Relaxed structures: P4mm BaTiO3(100) on Pa-3 MgSe2(100)

5 cells of BaTiO3(100) on 2 of MgSe2(100), with [012] along [011]; the film is strained by +2.5% and +0.9% in the plane and −0.8% along its normal. The learned potential PET-MAD placed the film on the substrate, for up to three pairs of terminations. DFT then relaxed up to 6 Å on each side of the interface, with the rest of the substrate held and the rest of the film rigid, and the same atoms of each slab alone.

The interface (25 Ba, 24 Mg, 75 O, 48 Se and 25 Ti atoms), relaxed in r2SCAN+rVV10:
197
Lattice="6.4411 6.4411 0 -6.4411 6.4411 0 0 0 51.2" pbc="T T F"
Se -0.71 0.814 6.796
Se -2.513 4.031 6.791
Se 3.928 4.031 6.791
Se -0.71 7.255 6.796
Mg -0.119 3.251 7.722
Mg -3.104 6.468 7.722
Mg 3.337 6.468 7.722
Mg -0.119 9.692 7.722
Se 2.534 2.607 8.113
Se -5.755 5.831 8.116
Se 0.686 5.831 8.116
Se 2.534 9.049 8.113
Se -0.709 2.509 10.146
Se -2.512 5.727 10.148
Se 3.929 5.727 10.148
Se -0.709 8.95 10.146
Mg 3.185 3.2 10.739
Mg -6.407 6.424 10.742
Mg 0.034 6.424 10.742
Mg 3.185 9.642 10.739
Se 0.686 3.907 11.467
Se -3.907 7.127 11.467
Se 2.534 7.127 11.467
Se 0.686 10.348 11.467
Se -0.686 0.686 13.315
Se -2.534 3.907 13.315
Se 3.907 3.907 13.315
Se -0.686 7.127 13.315
Mg 0 3.22 14.001
Mg -3.22 6.441 14.001
Mg 3.22 6.441 14.001
Mg 0 9.662 14.001
Se 2.534 2.534 14.687
Se -5.755 5.755 14.687
Se 0.686 5.755 14.687
Se 2.534 8.976 14.687
Se -0.686 2.534 16.535
Se -2.534 5.755 16.535
Se 3.907 5.755 16.535
Se -0.686 8.976 16.535
Mg 0 0 17.222
Mg -3.22 3.22 17.222
Mg 3.22 3.22 17.222
Mg 0 6.441 17.222
Se 0.686 3.907 17.908
Se -3.907 7.127 17.908
Se 2.534 7.127 17.908
Se 0.686 10.348 17.908
Se -0.681 0.684 19.731
Se -0.681 7.14 19.74
Se -2.529 3.894 19.788
Se -2.532 10.327 19.766
Mg -3.201 6.465 20.433
Mg 3.246 6.472 20.435
Mg 0.02 3.155 20.459
Mg 0.007 9.633 20.461
Se 0.723 5.71 21.01
Se 0.714 12.159 21.036
Se -3.88 8.983 21.19
Se 2.565 9.024 21.26
Se -2.512 5.725 23.014
Se 3.89 5.807 22.961
Se -0.712 2.532 23.111
Se -0.757 9.023 23.081
Mg -6.404 6.46 23.432
Mg 0.069 6.475 23.372
Mg -3.276 3.351 24.02
Se 0.791 3.99 24.229
Se -3.908 7.177 24.245
Mg -3.024 9.845 24.192
Se 2.499 7.162 24.317
Se 0.443 10.521 24.5
O -3.068 3.414 25.993
O 3.712 4.027 26.087
O 4.638 6.563 26.684
Ti -1.232 11.232 26.7
Ti 0.872 3.477 26.832
Ti -3.977 6.421 26.78
O -1.971 6.625 26.813
Ti 3.612 8.283 26.775
O 0.878 11.908 26.768
O -0.677 2.75 26.936
O 0.573 5.289 26.923
O -4.554 8.098 26.869
O -0.57 9.029 26.945
Ti -0.153 7.299 27.009
O 1.833 7.779 26.979
Ba 1.251 9.923 28.63
O -1.314 11.126 28.62
Ba -0.112 0.846 28.713
Ba -1.491 4.706 28.662
Ba 2.476 5.927 28.732
O -3.837 6.029 28.729
O 3.784 8.539 28.689
Ba -2.636 8.695 28.686
O 1.333 3.439 28.765
O -0.083 7.176 28.832
O -0.64 2.78 30.675
Ti 1.061 3.484 30.692
O -3.25 3.973 30.687
O 3.287 4.078 30.704
O 0.603 5.277 30.726
Ti -4.054 6.098 30.691
O 4.503 6.559 30.683
O -1.942 6.667 30.746
Ti -0.22 7.347 30.746
O -4.542 7.866 30.707
O 1.95 7.914 30.697
Ti 3.647 8.627 30.694
O -0.646 9.162 30.685
Ti -1.449 11.213 30.717
O 0.663 11.799 30.678
Ba -0.122 0.865 32.663
O 1.278 3.4 32.661
Ba -1.411 4.729 32.663
O -3.875 5.976 32.661
Ba 2.454 6.018 32.663
O -0.01 7.264 32.661
Ba -2.699 8.594 32.663
O 3.854 8.552 32.661
Ba 1.166 9.882 32.663
O -1.298 11.129 32.661
O -0.613 2.786 34.635
Ti 1.08 3.482 34.639
O -3.243 3.993 34.636
O 3.252 4.074 34.635
O 0.622 5.281 34.636
Ti -4.073 6.058 34.639
O 4.487 6.569 34.636
O -1.901 6.651 34.635
Ti -0.208 7.346 34.639
O -4.531 7.857 34.636
O 1.964 7.939 34.635
Ti 3.657 8.635 34.639
O -0.666 9.145 34.636
Ti -1.496 11.211 34.639
O 0.676 11.803 34.635
Ba -0.122 0.865 36.609
O 1.278 3.4 36.607
Ba -1.411 4.729 36.609
O -3.875 5.976 36.607
Ba 2.454 6.018 36.609
O -0.01 7.264 36.607
Ba -2.699 8.594 36.609
O 3.854 8.552 36.607
Ba 1.166 9.882 36.609
O -1.298 11.129 36.607
O -0.613 2.786 38.581
Ti 1.08 3.482 38.585
O -3.243 3.993 38.582
O 3.252 4.074 38.581
O 0.622 5.281 38.582
Ti -4.073 6.058 38.585
O 4.487 6.569 38.582
O -1.901 6.651 38.581
Ti -0.208 7.346 38.585
O -4.531 7.857 38.582
O 1.964 7.939 38.581
Ti 3.657 8.635 38.585
O -0.666 9.145 38.582
Ti -1.496 11.211 38.585
O 0.676 11.803 38.581
Ba -0.122 0.869 40.527
O 1.279 3.394 40.535
Ba -1.41 4.733 40.527
O -3.874 5.971 40.535
Ba 2.455 6.021 40.527
O -0.009 7.259 40.535
O 3.856 8.547 40.535
Ba -2.698 8.598 40.527
Ba 1.166 9.886 40.527
O -1.297 11.124 40.535
O -0.651 2.788 42.541
O -3.263 4.01 42.543
O 3.214 4.076 42.541
O 0.602 5.298 42.543
O 4.466 6.587 42.543
O -1.939 6.653 42.541
O -4.551 7.875 42.543
O 1.925 7.941 42.541
O -0.687 9.163 42.543
O 0.637 11.806 42.541
Ti 1.109 3.474 42.559
Ti -4.044 6.05 42.559
Ti -0.179 7.339 42.559
Ti 3.685 8.627 42.559
Ti -1.468 11.203 42.559
Ba -0.134 0.877 44.373
O 1.286 3.389 44.431
Ba -1.422 4.742 44.373
O -3.867 5.966 44.431
Ba 2.443 6.03 44.373
O -0.003 7.254 44.431
O 3.862 8.542 44.431
Ba -2.71 8.606 44.373
Ba 1.154 9.894 44.373
O -1.291 11.118 44.431

The strained slab of P4mm BaTiO3(100) alone (25 Ba, 75 O and 25 Ti atoms), relaxed in r2SCAN+rVV10:
125
Lattice="6.4411 6.4411 0 -6.4411 6.4411 0 0 0 30.72" pbc="T T F"
O -0.551 2.756 6.537
O -3.179 3.94 6.536
O 3.313 4.048 6.534
O 0.683 5.229 6.533
O 4.55 6.52 6.533
O -1.844 6.621 6.532
O -4.468 7.814 6.536
O 2.023 7.908 6.536
O -0.603 9.094 6.532
O 0.741 11.779 6.53
Ti 1.098 3.476 6.644
Ti -4.051 6.061 6.644
Ti -0.191 7.342 6.643
Ti 3.674 8.629 6.644
Ti -1.479 11.209 6.642
Ba -0.099 0.855 8.408
Ba -1.387 4.72 8.407
Ba 2.475 6.009 8.408
Ba -2.674 8.588 8.411
Ba 1.19 9.876 8.404
O 1.286 3.385 8.502
O -3.867 5.964 8.5
O -0.005 7.25 8.499
O 3.862 8.535 8.504
O -1.289 11.115 8.499
O -0.615 2.778 10.472
Ti 1.083 3.484 10.487
O -3.236 3.981 10.47
O 3.251 4.066 10.472
O 0.629 5.27 10.471
Ti -4.068 6.061 10.487
O -1.904 6.643 10.473
O 4.494 6.557 10.472
Ti -0.204 7.349 10.487
O -4.524 7.846 10.472
O 1.96 7.93 10.472
Ti 3.659 8.637 10.486
O -0.659 9.134 10.471
Ti -1.492 11.215 10.487
O 0.673 11.796 10.472
Ba -0.117 0.858 12.434
O 1.283 3.393 12.431
Ba -1.405 4.723 12.434
O -3.87 5.969 12.431
Ba 2.459 6.011 12.434
O -0.005 7.258 12.431
O 3.86 8.546 12.431
Ba -2.694 8.588 12.434
Ba 1.171 9.876 12.434
O -1.293 11.122 12.431
O -0.608 2.78 14.405
Ti 1.085 3.475 14.409
O -3.238 3.986 14.406
O 3.257 4.068 14.405
O 0.627 5.274 14.406
Ti -4.068 6.052 14.409
O -1.896 6.644 14.405
O 4.492 6.562 14.406
Ti -0.203 7.34 14.409
O -4.526 7.851 14.406
O 1.969 7.932 14.405
Ti 3.662 8.628 14.409
O -0.661 9.139 14.406
Ti -1.491 11.205 14.409
O 0.681 11.797 14.405
Ba -0.117 0.858 16.38
O 1.283 3.393 16.377
Ba -1.405 4.723 16.38
O -3.87 5.969 16.377
Ba 2.459 6.011 16.38
O -0.005 7.258 16.377
O 3.86 8.546 16.377
Ba -2.694 8.588 16.38
Ba 1.171 9.876 16.38
O -1.293 11.122 16.377
O -0.608 2.78 18.351
Ti 1.085 3.475 18.355
O -3.238 3.986 18.352
O 3.257 4.068 18.351
O 0.627 5.274 18.352
Ti -4.068 6.052 18.355
O -1.896 6.644 18.351
O 4.492 6.562 18.352
Ti -0.203 7.34 18.355
O -4.526 7.851 18.352
O 1.969 7.932 18.351
Ti 3.662 8.628 18.355
O -0.661 9.139 18.352
Ti -1.491 11.205 18.355
O 0.681 11.797 18.351
Ba -0.117 0.862 20.297
O 1.284 3.388 20.305
Ba -1.405 4.727 20.297
O -3.869 5.964 20.305
Ba 2.46 6.015 20.297
O -0.004 7.253 20.305
O 3.861 8.541 20.305
Ba -2.693 8.591 20.297
Ba 1.171 9.88 20.297
O -1.292 11.117 20.305
O -0.646 2.782 22.312
Ti 1.114 3.468 22.329
O -3.258 4.004 22.313
O 3.219 4.07 22.312
O 0.607 5.292 22.313
Ti -4.039 6.044 22.329
O -1.934 6.646 22.312
O 4.471 6.58 22.313
Ti -0.174 7.332 22.329
O -4.546 7.868 22.313
O 1.93 7.935 22.312
Ti 3.69 8.62 22.329
O -0.682 9.157 22.313
Ti -1.463 11.197 22.329
O 0.642 11.799 22.312
Ba -0.129 0.87 24.143
Ba -1.417 4.735 24.143
Ba 2.448 6.023 24.143
Ba -2.705 8.6 24.143
Ba 1.159 9.888 24.143
O 1.291 3.383 24.202
O -3.862 5.959 24.202
O 0.002 7.247 24.202
O 3.867 8.536 24.202
O -1.286 11.112 24.202

The interface (25 Ba, 24 Mg, 75 O, 48 Se and 25 Ti atoms), relaxed in r2SCAN+rVV10:
197
Lattice="6.4411 6.4411 0 -6.4411 6.4411 0 0 0 51.84" pbc="T T F"
Se -0.71 0.814 6.741
Se -2.513 4.031 6.737
Se 3.928 4.031 6.737
Se -0.71 7.255 6.741
Mg -0.119 3.251 7.668
Mg -3.104 6.468 7.667
Mg 3.337 6.468 7.667
Mg -0.119 9.692 7.668
Se 2.534 2.607 8.058
Se -5.755 5.831 8.061
Se 0.686 5.831 8.061
Se 2.534 9.049 8.058
Se -0.709 2.509 10.092
Se -2.512 5.727 10.093
Se 3.929 5.727 10.093
Se -0.709 8.95 10.092
Mg 3.185 3.2 10.684
Mg -6.407 6.424 10.688
Mg 0.034 6.424 10.688
Mg 3.185 9.642 10.684
Se 0.686 3.907 11.412
Se -3.907 7.127 11.412
Se 2.534 7.127 11.412
Se 0.686 10.348 11.412
Se -0.686 0.686 13.261
Se -2.534 3.907 13.261
Se 3.907 3.907 13.261
Se -0.686 7.127 13.261
Mg 0 3.22 13.947
Mg -3.22 6.441 13.947
Mg 3.22 6.441 13.947
Mg 0 9.662 13.947
Se 2.534 2.534 14.633
Se -5.755 5.755 14.633
Se 0.686 5.755 14.633
Se 2.534 8.976 14.633
Se -0.686 2.534 16.481
Se -2.534 5.755 16.481
Se 3.907 5.755 16.481
Se -0.686 8.976 16.481
Mg 0 0 17.167
Mg -3.22 3.22 17.167
Mg 3.22 3.22 17.167
Mg 0 6.441 17.167
Se 0.686 3.907 17.853
Se -3.907 7.127 17.853
Se 2.534 7.127 17.853
Se 0.686 10.348 17.853
Se -0.683 0.709 19.689
Se -2.534 3.93 19.693
Se 3.916 3.925 19.692
Se -0.693 7.145 19.699
Mg -0.039 3.226 20.429
Mg -3.188 6.435 20.445
Mg 3.262 6.448 20.417
Mg -0.029 9.654 20.434
Se 2.511 2.537 21.023
Se -5.744 5.756 21.036
Se 0.714 5.756 21.027
Se 2.529 8.982 21.04
Se -0.675 2.672 23.078
Se -2.52 5.871 23.11
Se 3.912 5.853 23.054
Se -0.712 9.053 23.081
Mg 3.082 3.307 23.435
Mg 0.104 0.108 23.451
Mg 0.141 6.494 23.463
Mg 3.121 9.748 23.484
Se 0.714 10.516 24.313
Se -3.965 7.302 24.385
Se 2.535 7.322 24.352
Se 0.714 4.085 24.465
O 0.321 1.606 27.405
O 1.602 5.487 27.401
O -2.201 6.793 27.436
O 2.911 9.393 27.393
O -0.997 10.672 27.434
Ba 2.774 2.856 27.481
Ba -1.068 4.166 27.465
Ba -4.941 5.46 27.479
Ba 4.065 6.732 27.454
Ba 0.208 8.068 27.463
Ti 0.151 1.553 29.292
O -1.603 2.245 29.306
O 0.937 3.595 29.307
O 3.535 4.829 29.325
O -2.924 4.888 29.317
Ti 1.445 5.424 29.291
O -0.306 6.116 29.324
O 6.093 6.173 29.327
Ti -2.404 6.711 29.293
O -4.173 7.403 29.308
O 2.23 7.468 29.288
O -1.634 8.757 29.322
Ti 2.74 9.295 29.283
O 0.978 9.975 29.303
Ti -1.145 10.587 29.297
O 0.322 1.639 31.309
Ba 2.794 2.878 31.322
Ba -1.069 4.169 31.321
Ba -4.932 5.457 31.32
O 1.61 5.505 31.31
Ba 4.08 6.747 31.321
O -2.249 6.792 31.319
Ba 0.22 8.037 31.32
O 2.898 9.364 31.304
O -0.963 10.66 31.32
Ti 0.126 1.553 33.268
O -1.567 2.249 33.264
O 0.956 3.619 33.265
O 3.586 4.825 33.264
O -2.909 4.907 33.265
Ti 1.414 5.418 33.268
O -0.279 6.114 33.264
O 6.109 6.195 33.265
Ti -2.451 6.706 33.268
O -4.143 7.402 33.264
O 2.244 7.484 33.265
O -1.621 8.772 33.265
Ti 2.702 9.282 33.268
O 1.009 9.978 33.264
Ti -1.162 10.571 33.268
O 0.324 1.635 35.236
Ba 2.788 2.882 35.238
Ba -1.077 4.17 35.238
Ba -4.941 5.458 35.238
O 1.612 5.5 35.236
Ba 4.076 6.747 35.238
O -2.253 6.788 35.236
Ba 0.212 8.035 35.238
O 2.9 9.365 35.236
O -0.964 10.653 35.236
Ti 0.126 1.553 37.214
O -1.567 2.249 37.21
O 0.956 3.619 37.211
O 3.586 4.825 37.21
O -2.909 4.907 37.211
Ti 1.414 5.418 37.214
O -0.279 6.114 37.21
O 6.109 6.195 37.211
Ti -2.451 6.706 37.214
O -4.143 7.402 37.21
O 2.244 7.484 37.211
O -1.621 8.772 37.211
Ti 2.702 9.282 37.214
O 1.009 9.978 37.21
Ti -1.162 10.571 37.214
O 0.324 1.635 39.182
Ba 2.788 2.882 39.184
Ba -1.077 4.17 39.184
Ba -4.941 5.458 39.184
O 1.612 5.5 39.182
Ba 4.076 6.747 39.184
O -2.253 6.788 39.182
Ba 0.212 8.035 39.184
O 2.9 9.365 39.182
O -0.964 10.653 39.182
Ti 0.124 1.546 41.128
O -1.568 2.249 41.142
O 0.96 3.625 41.144
O 3.585 4.825 41.142
O -2.905 4.914 41.144
Ti 1.412 5.411 41.128
O -0.28 6.114 41.142
O 6.113 6.202 41.144
Ti -2.452 6.699 41.128
O -4.145 7.402 41.142
O 2.248 7.49 41.144
O -1.616 8.778 41.144
Ti 2.701 9.276 41.128
O 1.008 9.978 41.142
Ti -1.164 10.564 41.128
O 0.324 1.643 43.11
O 1.612 5.507 43.11
O -2.252 6.795 43.11
O 2.901 9.372 43.11
O -0.964 10.66 43.11
Ba 2.801 2.882 43.206
Ba -1.064 4.17 43.206
Ba -4.929 5.459 43.206
Ba 4.089 6.747 43.206
Ba 0.224 8.035 43.206
Ti 0.137 1.55 44.973
Ti 1.425 5.414 44.973
Ti -2.439 6.703 44.973
Ti 2.714 9.279 44.973
Ti -1.151 10.567 44.973
O -1.512 2.266 45.087
O 1.01 3.663 45.088
O 3.641 4.842 45.087
O -2.855 4.952 45.088
O -0.223 6.13 45.087
O 6.163 6.24 45.088
O -4.088 7.419 45.087
O 2.298 7.528 45.088
O -1.566 8.816 45.088
O 1.065 9.995 45.087

The strained slab of P4mm BaTiO3(100) alone (25 Ba, 75 O and 25 Ti atoms), relaxed in r2SCAN+rVV10:
125
Lattice="6.4411 6.4411 0 -6.4411 6.4411 0 0 0 30.72" pbc="T T F"
O 0.334 1.661 6.521
O 1.622 5.526 6.521
O -2.243 6.813 6.521
O 2.911 9.39 6.521
O -0.955 10.679 6.521
Ba 2.787 2.892 6.584
Ba -1.078 4.179 6.584
Ba -4.942 5.469 6.584
Ba 4.076 6.756 6.584
Ba 0.211 8.043 6.584
Ti 0.163 1.578 8.399
O -1.599 2.266 8.416
O 0.945 3.618 8.416
O 3.554 4.842 8.416
O -2.92 4.906 8.416
Ti 1.451 5.442 8.399
O -0.311 6.131 8.416
O 6.098 6.195 8.416
Ti -2.414 6.731 8.398
O -4.175 7.419 8.416
O 2.233 7.483 8.416
O -1.631 8.771 8.415
Ti 2.739 9.308 8.399
O 0.977 9.996 8.416
Ti -1.125 10.595 8.398
O 0.329 1.657 10.416
Ba 2.799 2.898 10.433
Ba -1.066 4.186 10.432
Ba -4.931 5.474 10.433
O 1.617 5.522 10.416
O -2.248 6.81 10.416
Ba 4.087 6.762 10.432
Ba 0.222 8.051 10.433
O 2.905 9.386 10.416
O -0.959 10.674 10.416
Ti 0.131 1.571 12.376
O -1.562 2.266 12.372
O 0.961 3.636 12.373
O 3.591 4.843 12.372
O -2.903 4.925 12.373
Ti 1.42 5.435 12.376
O -0.273 6.131 12.372
O 6.114 6.213 12.373
Ti -2.445 6.723 12.376
O -4.138 7.419 12.372
O 2.25 7.501 12.373
O -1.615 8.789 12.373
Ti 2.708 9.3 12.376
O 1.015 9.996 12.372
Ti -1.157 10.588 12.376
O 0.329 1.653 14.344
Ba 2.793 2.9 14.347
Ba -1.071 4.188 14.347
Ba -4.936 5.476 14.347
O 1.617 5.518 14.344
O -2.247 6.806 14.344
Ba 4.082 6.764 14.347
Ba 0.217 8.052 14.347
O 2.906 9.382 14.344
O -0.959 10.67 14.344
Ti 0.131 1.571 16.322
O -1.562 2.266 16.318
O 0.961 3.636 16.319
O 3.591 4.843 16.318
O -2.903 4.925 16.319
Ti 1.42 5.435 16.322
O -0.273 6.131 16.318
O 6.114 6.213 16.319
Ti -2.445 6.723 16.322
O -4.138 7.419 16.318
O 2.25 7.501 16.319
O -1.615 8.789 16.319
Ti 2.708 9.3 16.322
O 1.015 9.996 16.318
Ti -1.157 10.588 16.322
O 0.329 1.653 18.29
Ba 2.793 2.9 18.293
Ba -1.071 4.188 18.293
Ba -4.936 5.476 18.293
O 1.617 5.518 18.29
O -2.247 6.806 18.29
Ba 4.082 6.764 18.293
Ba 0.217 8.052 18.293
O 2.906 9.382 18.29
O -0.959 10.67 18.29
Ti 0.13 1.564 20.236
O -1.563 2.267 20.25
O 3.59 4.843 20.25
Ti 1.418 5.429 20.236
O -0.275 6.131 20.25
Ti -2.447 6.717 20.236
O -4.139 7.419 20.25
Ti 2.706 9.293 20.236
O 1.014 9.996 20.25
Ti -1.159 10.582 20.236
O 0.965 3.643 20.252
O -2.899 4.931 20.252
O 6.118 6.219 20.252
O 2.254 7.508 20.252
O -1.611 8.796 20.252
O 0.33 1.66 22.218
O 1.618 5.525 22.218
O -2.247 6.813 22.218
O 2.906 9.389 22.218
O -0.959 10.678 22.218
Ba 2.806 2.9 22.314
Ba -1.059 4.188 22.314
Ba -4.923 5.476 22.314
Ba 4.094 6.765 22.314
Ba 0.23 8.053 22.314
Ti 0.143 1.567 24.081
Ti 1.431 5.432 24.081
Ti -2.434 6.72 24.081
Ti 2.719 9.297 24.081
Ti -1.145 10.585 24.081
O -1.506 2.283 24.195
O 1.015 3.681 24.197
O 3.647 4.86 24.195
O -2.849 4.969 24.197
O -0.218 6.148 24.195
O 6.168 6.257 24.197
O -4.083 7.436 24.195
O 2.304 7.545 24.197
O -1.561 8.834 24.197
O 1.07 10.013 24.195
